Relaxed point defects in HgBeSe2 (P-4m2)

Each is one defect in a periodic cell, named by the atoms that it adds and removes. Nearby atoms may have rearranged, and its site needn't be the most stable one. Unless it was free, the lattice is the bulk crystal's, which may come from another functional.

One Hg vacancy (Be16Hg15Se32, net moment 0.8 μB), relaxed in r2SCAN+rVV10:
63
Lattice="0 0 11.7958 -7.7873 -7.7873 -5.8979 7.7873 -7.7873 5.8979" pbc="T T T"
Se -5.819 -7.787 -1.749
Hg -3.873 -7.787 0.022
Hg 0 -7.787 0.039
Hg -3.879 -3.879 0
Hg 0 -11.926 0.069
Hg 0 -3.648 0.069
Se 0 -13.88 1.74
Se 0 -1.694 1.74
Se 0 -9.788 1.753
Se -3.902 -9.738 1.789
Se -3.902 -5.837 1.789
Se 0 -5.787 1.753
Be -1.895 -13.65 2.93
Be 1.895 -13.65 2.93
Be -1.947 -9.734 2.949
Be 1.947 -9.734 2.949
Be -1.947 -5.841 2.949
Be 1.947 -5.841 2.949
Be -1.895 -1.924 2.93
Be 1.895 -1.924 2.93
Be -5.863 -9.682 2.968
Be -5.863 -5.893 2.968
Se -1.95 -11.689 4.109
Se 1.95 -11.689 4.109
Se -2.001 -7.787 4.145
Se 2.001 -7.787 4.145
Se -1.95 -3.886 4.109
Se 1.95 -3.886 4.109
Se -6.093 -7.787 4.158
Hg -4.139 -7.787 5.828
Hg 4.139 -7.787 5.828
Hg 0 -11.66 5.876
Hg 0 -7.787 5.859
Hg -3.908 -3.908 5.898
Hg 0 -3.915 5.876
Hg 3.908 -3.908 5.898
Hg 0 0 5.898
Se 0 -13.606 7.647
Se 0 -1.969 7.647
Se -3.903 -9.71 7.669
Se 0 -9.724 7.668
Se 3.903 -9.71 7.669
Se -3.903 -5.864 7.669
Se 0 -5.851 7.668
Se 3.903 -5.864 7.669
Be -1.948 -9.735 8.847
Be 1.948 -9.735 8.847
Be -1.948 -5.839 8.847
Be 1.948 -5.839 8.847
Se -1.923 -11.69 10.025
Se 1.923 -11.69 10.025
Se -1.936 -7.787 10.026
Se 1.936 -7.787 10.026
Se 5.819 -7.787 10.047
Se -1.923 -3.884 10.025
Se 1.923 -3.884 10.025
Hg 3.873 -7.787 11.818
Hg 3.879 -3.879 11.796
Se 3.902 -9.738 13.585
Se 3.902 -5.837 13.585
Be 5.863 -9.682 14.763
Be 5.863 -5.893 14.763
Se 6.093 -7.787 15.954
